Relaxed surfaces of MoPt2 (Immm)

Miller indices refer to the conventional cell with roughly a = 2.8 Å, b = 8.3 Å, c = 3.9 Å. A slab's termination, or an adsorbate's site, needn't be the most stable one. Unless it was free, the lattice is the bulk crystal's, which may come from another functional.

A (101) slab (4 Mo and 8 Pt atoms), relaxed in RPBE:
12
Lattice="4.8565 0 0 -2.4139 4.2141 0 0 0 21.4472" pbc="T T F"
Pt 2.394 1.347 7.283
Pt -0.021 2.747 7.283
Mo 0.004 0.007 7.407
Mo 0.757 1.307 9.462
Pt 3.189 2.77 9.594
Pt 0.819 4.144 9.594
Pt 1.594 0.019 11.853
Pt -0.776 1.393 11.853
Mo 1.655 2.856 11.985
Mo 2.409 4.155 14.04
Pt 2.434 1.416 14.164
Pt 0.019 2.816 14.164

A (101) slab with H added as an adsorbate (1 H, 12 Mo and 24 Pt atoms), relaxed in RPBE with the first 18 atoms held:
37
Lattice="-7.2704 4.2141 0 -0.0288 -8.4282 0 0 0 21.4472" pbc="T T F"
Pt -0.05 -5.682 6.033
Pt -4.905 -2.867 6.033
Pt -0.049 -2.867 6.033
Pt -2.464 -1.467 6.033
Pt -2.463 1.347 6.033
Pt -4.878 2.747 6.033
Mo -7.295 -4.207 6.157
Mo -2.438 -4.207 6.157
Mo -4.852 0.007 6.157
Mo -6.542 -2.907 8.212
Mo -1.685 -2.907 8.212
Mo -4.099 1.307 8.212
Pt -1.696 -5.658 8.344
Pt -4.067 -4.284 8.344
Pt -4.11 -1.444 8.344
Pt -6.481 -0.07 8.344
Pt -1.624 -0.07 8.344
Pt -6.524 2.77 8.344
Pt -0.805 -7.032 10.599
Pt -5.706 -4.184 10.603
Pt -0.846 -4.187 10.59
Pt -3.225 -2.821 10.61
Pt -3.26 0.021 10.6
Pt -5.62 1.41 10.621
Mo -3.223 -5.564 10.736
Mo -5.64 -1.357 10.726
Mo -0.787 -1.35 10.724
Mo -2.449 -4.287 12.793
Mo -4.896 -0.07 12.786
Mo -0.063 -0.06 12.787
Pt -2.438 -7.022 12.911
Pt -0.027 -2.803 12.904
Pt -7.286 -1.4 12.906
Pt -2.425 -1.394 12.908
Pt -4.861 2.776 12.946
Pt -4.867 -2.776 12.955
H -4.247 -4.336 13.932

A (101) slab with H added as an adsorbate (1 H, 12 Mo and 24 Pt atoms), relaxed in RPBE with the first 18 atoms held:
37
Lattice="-7.2704 4.2141 0 -0.0288 -8.4282 0 0 0 21.4472" pbc="T T F"
Pt -0.05 -5.682 6.033
Pt -4.905 -2.867 6.033
Pt -0.049 -2.867 6.033
Pt -2.464 -1.467 6.033
Pt -2.463 1.347 6.033
Pt -4.878 2.747 6.033
Mo -7.295 -4.207 6.157
Mo -2.438 -4.207 6.157
Mo -4.852 0.007 6.157
Mo -6.542 -2.907 8.212
Mo -1.685 -2.907 8.212
Mo -4.099 1.307 8.212
Pt -1.696 -5.658 8.344
Pt -4.067 -4.284 8.344
Pt -4.11 -1.444 8.344
Pt -6.481 -0.07 8.344
Pt -1.624 -0.07 8.344
Pt -6.524 2.77 8.344
Pt -0.794 -7.022 10.608
Pt -5.698 -4.179 10.608
Pt -0.846 -4.197 10.613
Pt -3.221 -2.82 10.613
Pt -3.257 0.025 10.597
Pt -5.63 1.4 10.597
Mo -3.227 -5.567 10.72
Mo -0.783 -1.352 10.722
Mo -5.639 -1.349 10.719
Mo -2.477 -4.273 12.791
Mo -0.045 -0.078 12.783
Mo -4.879 -0.038 12.793
Pt -2.455 -7.012 12.899
Pt -4.864 -5.616 12.899
Pt -2.416 -1.393 12.908
Pt -7.278 1.425 12.908
Pt -0.024 -5.6 12.956
Pt -4.847 -2.804 12.956
H -5.829 -1.677 13.992

A (101) slab with OH added as an adsorbate (1 H, 12 Mo, 1 O and 24 Pt atoms), relaxed in RPBE with the first 18 atoms held:
38
Lattice="-7.2704 4.2141 0 -0.0288 -8.4282 0 0 0 21.4472" pbc="T T F"
Pt -0.05 -5.682 6.033
Pt -4.905 -2.867 6.033
Pt -0.049 -2.867 6.033
Pt -2.464 -1.467 6.033
Pt -2.463 1.347 6.033
Pt -4.878 2.747 6.033
Mo -7.295 -4.207 6.157
Mo -2.438 -4.207 6.157
Mo -4.852 0.007 6.157
Mo -6.542 -2.907 8.212
Mo -1.685 -2.907 8.212
Mo -4.099 1.307 8.212
Pt -1.696 -5.658 8.344
Pt -4.067 -4.284 8.344
Pt -4.11 -1.444 8.344
Pt -6.481 -0.07 8.344
Pt -1.624 -0.07 8.344
Pt -6.524 2.77 8.344
Pt -0.813 -7.045 10.6
Pt -5.709 -4.208 10.6
Pt -0.845 -4.196 10.593
Pt -3.221 -2.819 10.593
Pt -3.276 0.012 10.598
Pt -5.632 1.377 10.597
Mo -3.239 -5.588 10.706
Mo -0.794 -1.37 10.726
Mo -5.622 -1.323 10.795
Mo -2.489 -4.293 12.755
Mo -0.033 -0.058 12.779
Pt -0.042 -5.639 12.89
Pt -4.873 -2.84 12.89
Pt -0.027 -2.793 12.891
Pt -2.41 -1.412 12.89
Pt -2.427 1.405 12.911
Pt -4.844 2.805 12.911
Mo -4.87 -0.021 13.022
O -4.979 -0.239 14.909
H -5.417 -1.018 15.297

A (101) slab (12 Mo and 24 Pt atoms), relaxed in RPBE with the first 18 atoms held:
36
Lattice="-7.2704 4.2141 0 -0.0288 -8.4282 0 0 0 21.4472" pbc="T T F"
Pt -0.05 -5.682 6.033
Pt -4.905 -2.867 6.033
Pt -0.049 -2.867 6.033
Pt -2.464 -1.467 6.033
Pt -2.463 1.347 6.033
Pt -4.878 2.747 6.033
Mo -7.295 -4.207 6.157
Mo -2.438 -4.207 6.157
Mo -4.852 0.007 6.157
Mo -6.542 -2.907 8.212
Mo -1.685 -2.907 8.212
Mo -4.099 1.307 8.212
Pt -1.696 -5.658 8.344
Pt -4.067 -4.284 8.344
Pt -4.11 -1.444 8.344
Pt -6.481 -0.07 8.344
Pt -1.624 -0.07 8.344
Pt -6.524 2.77 8.344
Pt -0.802 -7.032 10.604
Pt -5.703 -4.192 10.604
Pt -0.847 -4.192 10.604
Pt -3.216 -2.818 10.604
Pt -3.261 0.022 10.604
Pt -5.63 1.396 10.604
Mo -3.226 -5.566 10.733
Mo -5.64 -1.352 10.733
Mo -0.784 -1.352 10.733
Mo -2.476 -4.272 12.791
Mo -4.89 -0.058 12.791
Mo -0.034 -0.058 12.791
Pt -2.448 -7.012 12.913
Pt -4.867 -5.61 12.913
Pt -4.862 -2.798 12.913
Pt -7.281 -1.395 12.913
Pt -2.425 -1.395 12.913
Pt -7.276 1.417 12.913
